Relaxed crystal structures

LaYTi2O6 (Pmc21), relaxed in r2SCAN+U:
{"group": "Pmc2_1", "cell": {"a": 7.805, "b": 5.46, "c": 5.706}, "sites": [["La", "2a", 0, 0.2354, 0], ["Y", "2b", 0.5, 0.2672, 0.1335], ["Ti", "4c", 0.2578, 0.2468, 0.5612], ["O", "2a", 0, 0.3364, 0.5762], ["O", "2b", 0.5, 0.1271, 0.5197], ["O", "4c", 0.2109, 0.055, 0.2524], ["O", "4c", 0.3115, 0.4508, 0.8683]]}
